Relaxed structures: P4/nmm BaHI(001) on Pm-3m BaSnO3(100)

4 cells of BaHI(001) on 5 of BaSnO3(100), with [010] along [012]; the film is strained by −2.2% and −2.2% in the plane and +3.3% along its normal. The learned potential PET-MAD placed the film on the substrate, for up to three pairs of terminations. DFT then relaxed up to 6 Å on each side of the interface, with the rest of the substrate held and the rest of the film rigid, and the same atoms of each slab alone.

The interface (49 Ba, 24 H, 24 I, 75 O and 25 Sn atoms), relaxed in r2SCAN+rVV10:
197
Lattice="4.1233 8.2465 0 -8.2465 4.1233 0 0 0 56" pbc="T T F"
O -2.065 2.06 6.534
O -6.188 6.183 6.534
O -2.065 6.183 6.534
O 2.059 6.183 6.534
O -2.065 10.307 6.534
Ba -8.245 4.122 6.658
Ba -4.122 4.122 6.658
Ba 0.001 4.122 6.658
Ba -4.122 8.245 6.658
Ba 0.001 8.245 6.658
Sn -2.063 2.059 8.573
O 0 2.06 8.594
O -6.184 4.122 8.594
O -2.061 4.122 8.594
Sn -6.186 6.183 8.573
O -4.123 6.183 8.594
Sn -2.063 6.183 8.573
O 0 6.183 8.594
Sn 2.061 6.183 8.573
O -6.184 8.245 8.594
O -2.061 8.245 8.594
O 2.062 8.245 8.594
O -4.123 10.307 8.594
Sn -2.063 10.306 8.573
O 0 10.307 8.594
O -2.063 2.062 10.644
O -6.186 6.185 10.644
O -2.063 6.185 10.644
O 2.061 6.185 10.644
O -2.063 10.309 10.644
Ba -4.126 4.12 10.673
Ba -0.003 4.12 10.673
Ba -4.126 8.244 10.673
Ba -0.002 8.244 10.673
Ba 4.121 8.244 10.673
O -4.123 2.062 12.707
Sn -2.062 2.062 12.707
O 0 2.062 12.707
O -6.185 4.123 12.707
O -2.062 4.123 12.707
O 2.062 4.123 12.707
Sn -6.185 6.185 12.707
O -4.123 6.185 12.707
Sn -2.062 6.185 12.707
O 0 6.185 12.707
Sn 2.062 6.185 12.707
O -2.062 8.247 12.707
O 2.062 8.246 12.707
O -4.123 10.308 12.707
Sn -2.062 10.308 12.707
Ba 0 0 14.768
O -2.062 2.062 14.768
Ba -4.123 4.123 14.768
Ba 0 4.123 14.768
O -6.185 6.185 14.768
O -2.062 6.185 14.768
O 2.062 6.185 14.768
Ba -4.123 8.246 14.768
Ba 0 8.246 14.768
O -2.062 10.308 14.768
O -4.123 2.062 16.83
Sn -2.062 2.062 16.83
O 0 2.062 16.83
O -6.185 4.123 16.83
O -2.062 4.123 16.83
O 2.062 4.123 16.83
Sn -6.185 6.185 16.83
O -4.123 6.185 16.83
Sn -2.062 6.185 16.83
O 0 6.185 16.83
Sn 2.062 6.185 16.83
O -2.062 8.247 16.83
O 2.062 8.246 16.83
O -4.123 10.308 16.83
Sn -2.062 10.308 16.83
Ba 0 0 18.892
O -2.062 2.062 18.892
Ba -4.123 4.123 18.892
Ba 0 4.123 18.892
O -6.185 6.185 18.892
O -2.062 6.185 18.892
O 2.062 6.185 18.892
Ba -4.123 8.246 18.892
Ba 0 8.246 18.892
O -2.062 10.308 18.892
O 2.059 4.125 20.934
Sn -6.184 6.187 20.939
O -4.124 6.184 20.938
Sn -2.063 6.186 20.941
Sn 2.063 6.184 20.941
O -2.06 8.246 20.939
O -4.122 10.312 20.935
Sn -2.063 10.307 20.942
O -4.122 2.07 20.962
Sn -2.062 2.062 20.953
O -0.003 2.052 20.957
O -6.183 4.123 20.973
O -2.053 4.122 20.956
O 0 6.185 20.973
O 2.052 8.249 20.962
Ba -0.009 0.006 23.046
O -2.059 2.073 23.042
Ba -4.115 4.118 23.046
Ba -0.006 4.117 23.045
O -6.178 6.243 22.99
O -2.113 6.194 22.997
O 2.123 6.166 22.994
Ba -4.122 8.247 23.04
Ba 0.005 8.257 23.047
O -2.082 10.252 23.001
O -6.185 4.128 24.889
O 0 6.187 24.89
Sn -6.181 6.185 24.998
Sn -2.059 6.19 25.008
Sn 2.059 6.18 25.005
Sn -2.066 10.314 25.015
O -4.139 2.071 25.073
Sn -2.061 2.062 25.081
O 0.018 2.054 25.08
O -2.055 4.141 25.102
O 2.049 4.127 25.084
O -4.127 6.169 25.068
O -2.042 8.244 25.102
O 2.051 8.229 25.051
O -4.121 10.325 25.114
I -2.017 1.882 28.142
I -6.139 3.915 28.203
I 0.06 5.99 28.207
I -4.085 8.051 28.191
Ba 1.086 2.911 29.541
Ba -3.057 4.97 29.527
Ba 3.154 7.011 29.537
Ba -0.996 9.069 29.525
H 0.023 0.852 30.889
H -4.054 2.884 30.89
H -0.999 3.91 30.892
H 2.104 4.965 30.913
H -5.114 5.979 30.908
H -2.009 7.016 30.907
H 1.094 8.082 30.888
H -3.04 10.115 30.911
Ba -6.137 3.926 32.248
Ba 0.047 5.993 32.246
Ba -4.076 8.05 32.243
Ba -2.017 1.87 32.302
I 1.078 2.898 33.613
I -3.046 4.96 33.613
I 3.139 7.021 33.613
I -0.984 9.083 33.613
I -2.016 1.867 36.091
I -6.139 3.928 36.091
I 0.046 5.99 36.091
I -4.077 8.052 36.091
Ba 1.077 2.898 37.451
Ba -3.047 4.96 37.451
Ba 3.138 7.021 37.451
Ba -0.985 9.083 37.451
H 0.046 0.839 38.829
H -4.077 2.901 38.829
H -0.985 3.929 38.831
H 2.107 4.962 38.829
H -5.108 5.991 38.831
H -2.016 7.024 38.829
H 1.077 8.052 38.831
H -3.047 10.114 38.831
Ba -2.016 1.867 40.208
Ba -6.139 3.929 40.208
Ba 0.046 5.991 40.208
Ba -4.077 8.052 40.208
I 1.078 2.898 41.568
I -3.046 4.96 41.568
I 3.139 7.021 41.568
I -0.984 9.083 41.568
I -2.016 1.867 44.046
I -6.139 3.928 44.046
I 0.046 5.99 44.046
I -4.077 8.052 44.046
Ba 1.073 2.9 45.372
Ba -3.05 4.961 45.372
Ba 3.135 7.023 45.372
Ba -0.989 9.085 45.372
H 0.04 0.838 46.747
H -4.083 2.9 46.747
H -0.985 3.929 46.75
H 2.102 4.961 46.747
H -5.108 5.99 46.75
H -2.021 7.023 46.747
H 1.077 8.052 46.75
H -3.046 10.114 46.75
Ba -2.016 1.869 48.102
Ba -6.139 3.931 48.102
Ba 0.046 5.993 48.102
Ba -4.078 8.054 48.102
I 1.078 2.901 49.582
I -3.045 4.962 49.582
I 3.14 7.024 49.582
I -0.984 9.086 49.582

The strained slab of P4/nmm BaHI(001) alone (24 Ba, 24 H and 24 I atoms), relaxed in r2SCAN+rVV10:
72
Lattice="4.1233 8.2465 0 -8.2465 4.1233 0 0 0 34.56" pbc="T T F"
I -2.012 1.87 6.545
I -6.135 3.932 6.546
I 0.05 5.993 6.545
I -4.074 8.055 6.545
Ba 1.08 2.902 7.987
Ba -3.043 4.963 7.986
Ba 3.141 7.025 7.986
Ba -0.981 9.086 7.986
H 0.048 0.839 9.357
H -4.074 2.9 9.357
H -0.982 3.932 9.357
H 2.11 4.962 9.357
H -5.105 5.994 9.357
H -2.013 7.024 9.357
H 1.08 8.055 9.356
H -3.044 10.117 9.357
Ba -2.013 1.87 10.719
Ba -6.136 3.932 10.717
Ba 0.048 5.994 10.719
Ba -4.075 8.056 10.718
I 1.08 2.9 12.058
I -3.043 4.962 12.058
I 3.142 7.024 12.058
I -0.982 9.085 12.058
I -2.013 1.869 14.536
I -6.136 3.931 14.536
I 0.049 5.992 14.536
I -4.075 8.054 14.536
Ba 1.079 2.9 15.896
Ba -3.044 4.962 15.896
Ba 3.141 7.024 15.896
Ba -0.982 9.085 15.896
H 0.048 0.841 17.273
H -4.075 2.903 17.273
H -0.982 3.931 17.276
H 2.11 4.965 17.273
H -5.106 5.993 17.276
H -2.013 7.026 17.273
H 1.079 8.055 17.276
H -3.044 10.116 17.276
Ba -2.013 1.87 18.653
Ba -6.136 3.931 18.653
Ba 0.048 5.993 18.653
Ba -4.075 8.055 18.653
I 1.08 2.9 20.013
I -3.043 4.962 20.013
I 3.142 7.024 20.013
I -0.982 9.085 20.013
I -2.013 1.869 22.491
I -6.136 3.931 22.491
I 0.049 5.992 22.491
I -4.075 8.054 22.491
Ba 1.076 2.902 23.817
Ba -3.048 4.964 23.817
Ba 3.137 7.025 23.817
Ba -0.986 9.087 23.817
H 0.043 0.84 25.192
H -4.081 2.902 25.192
H -0.982 3.931 25.195
H 2.104 4.963 25.192
H -5.106 5.993 25.195
H -2.019 7.025 25.192
H 1.079 8.054 25.195
H -3.044 10.116 25.195
Ba -2.014 1.872 26.547
Ba -6.137 3.933 26.547
Ba 0.048 5.995 26.547
Ba -4.075 8.056 26.547
I 1.081 2.903 28.027
I -3.043 4.965 28.027
I 3.142 7.026 28.027
I -0.981 9.088 28.027

The interface (49 Ba, 24 H, 24 I, 75 O and 25 Sn atoms), relaxed in r2SCAN+rVV10:
197
Lattice="4.1233 8.2465 0 -8.2465 4.1233 0 0 0 57.6" pbc="T T F"
Sn -2.063 2.06 7.205
O -0.001 2.059 7.187
O -6.182 4.122 7.187
O -2.059 4.122 7.187
Sn -6.187 6.184 7.205
O -4.124 6.182 7.187
Sn -2.063 6.184 7.205
O -0.001 6.182 7.187
Sn 2.06 6.184 7.205
O -6.182 8.245 7.187
O -2.059 8.245 7.187
O 2.064 8.245 7.187
O -4.124 10.306 7.187
Sn -2.063 10.307 7.205
O -0.001 10.306 7.187
O -2.062 2.061 9.232
Ba -4.125 4.12 9.178
Ba -0.002 4.12 9.178
O -6.185 6.184 9.232
O -2.062 6.184 9.232
O 2.062 6.184 9.232
Ba -4.125 8.243 9.178
Ba -0.002 8.243 9.178
Ba 4.122 8.243 9.178
O -2.062 10.307 9.232
O -4.123 2.061 11.288
Sn -2.061 2.06 11.293
O 0.001 2.061 11.288
O -6.183 4.122 11.288
O -2.059 4.122 11.288
Sn -6.184 6.183 11.293
O -4.123 6.184 11.288
Sn -2.061 6.183 11.293
O 0.001 6.184 11.288
Sn 2.062 6.183 11.293
O -6.183 8.245 11.288
O -2.059 8.245 11.288
O 2.064 8.245 11.288
O -4.122 10.308 11.288
Sn -2.061 10.306 11.293
Ba 0 0 13.348
O -2.062 2.062 13.348
Ba -4.123 4.123 13.348
Ba 0 4.123 13.348
O -6.185 6.185 13.348
O -2.062 6.185 13.348
O 2.062 6.185 13.348
Ba -4.123 8.246 13.348
Ba 0 8.246 13.348
O -2.062 10.308 13.348
O -4.123 2.062 15.41
Sn -2.062 2.062 15.41
O 0 2.062 15.41
O -6.185 4.123 15.41
O -2.062 4.123 15.41
O 2.062 4.123 15.41
Sn -6.185 6.185 15.41
O -4.123 6.185 15.41
Sn -2.062 6.185 15.41
O 0 6.185 15.41
Sn 2.062 6.185 15.41
O -2.062 8.247 15.41
O 2.062 8.246 15.41
O -4.123 10.308 15.41
Sn -2.062 10.308 15.41
Ba 0 0 17.471
O -2.062 2.062 17.471
Ba -4.123 4.123 17.471
Ba 0 4.123 17.471
O -6.185 6.185 17.471
O -2.062 6.185 17.471
O 2.062 6.185 17.471
Ba -4.123 8.246 17.471
Ba 0 8.246 17.471
O -2.062 10.308 17.471
O -4.123 2.062 19.533
Sn -2.062 2.062 19.533
O 0 2.062 19.533
O -6.185 4.123 19.533
O -2.062 4.123 19.533
O 2.062 4.123 19.533
Sn -6.185 6.185 19.533
O -4.123 6.185 19.533
Sn -2.062 6.185 19.533
O 0 6.185 19.533
Sn 2.062 6.185 19.533
O -2.062 8.247 19.533
O 2.062 8.246 19.533
O -4.123 10.308 19.533
Sn -2.062 10.308 19.533
Ba -0.002 0.001 21.57
O -2.061 2.059 21.593
Ba -4.122 4.125 21.57
Ba 0 4.124 21.568
O -6.182 6.186 21.593
O -2.064 6.184 21.593
O 2.061 6.188 21.593
Ba -4.124 8.245 21.57
Ba 0.001 8.246 21.57
O -2.062 10.309 21.588
O -0.006 2.057 23.636
O -6.181 4.125 23.632
O -2.067 4.129 23.637
O 0.005 6.191 23.637
O -6.18 8.242 23.636
O -2.066 8.247 23.632
O -4.124 10.313 23.633
O 0.001 10.305 23.632
Sn -2.066 2.065 23.671
Sn -6.188 6.181 23.671
O -4.123 6.185 23.658
Sn -2.059 6.19 23.671
Sn 2.066 6.182 23.671
O 2.061 8.247 23.657
Sn -2.062 10.309 23.659
Ba -0.001 4.122 25.545
Ba -4.131 4.13 25.573
Ba -4.117 8.24 25.574
Ba 4.115 8.24 25.573
Ba 0.005 8.253 25.573
O -2.078 2.079 25.711
O -6.203 6.169 25.711
O -2.044 6.204 25.712
O 2.079 6.168 25.712
O -2.061 10.309 25.686
I -4.148 6.167 28.978
I 2.039 8.23 28.978
I -2.086 10.291 28.981
I -0.025 4.104 29.132
Ba -3.124 3.062 30.416
Ba -7.227 5.13 30.417
Ba -1.068 7.206 30.412
Ba -5.171 9.273 30.412
H -1.058 2.032 31.784
H -5.173 4.108 31.782
H -2.097 5.139 31.782
H 1.009 6.179 31.781
H -6.197 7.195 31.782
H -3.122 8.226 31.78
H -0.022 9.253 31.781
H -4.15 11.325 31.781
Ba -0.024 4.106 33.132
Ba -2.086 10.289 33.138
Ba -4.147 6.167 33.153
Ba 2.037 8.228 33.153
I -3.117 3.074 34.5
I -7.24 5.136 34.5
I -1.055 7.197 34.5
I -5.178 9.259 34.5
I -0.025 4.104 36.978
I -4.148 6.166 36.978
I 2.037 8.227 36.978
I -2.087 10.289 36.978
Ba -3.118 3.074 38.338
Ba -7.241 5.135 38.338
Ba -1.056 7.197 38.338
Ba -5.179 9.259 38.338
H -1.056 2.043 39.718
H -5.179 4.105 39.718
H -2.087 5.138 39.715
H 1.006 6.167 39.718
H -6.21 7.2 39.715
H -3.118 8.228 39.718
H -0.025 9.261 39.715
H -4.148 11.323 39.715
Ba -0.025 4.105 41.095
Ba -4.148 6.166 41.095
Ba 2.037 8.228 41.095
Ba -2.087 10.29 41.095
I -3.117 3.074 42.455
I -7.24 5.136 42.455
I -1.055 7.197 42.455
I -5.178 9.259 42.455
I -0.025 4.104 44.933
I -4.148 6.166 44.933
I 2.037 8.227 44.933
I -2.087 10.289 44.933
Ba -3.121 3.076 46.258
Ba -7.244 5.137 46.258
Ba -1.06 7.199 46.258
Ba -5.183 9.261 46.258
H -1.056 2.043 47.637
H -5.179 4.105 47.637
H -2.092 5.137 47.634
H 1.006 6.166 47.637
H -6.216 7.199 47.634
H -3.117 8.228 47.637
H -0.031 9.26 47.634
H -4.154 11.322 47.634
Ba -0.025 4.107 48.989
Ba -4.149 6.168 48.989
Ba 2.036 8.23 48.989
Ba -2.087 10.292 48.989
I -3.116 3.077 50.469
I -7.24 5.138 50.469
I -1.055 7.2 50.469
I -5.178 9.261 50.469
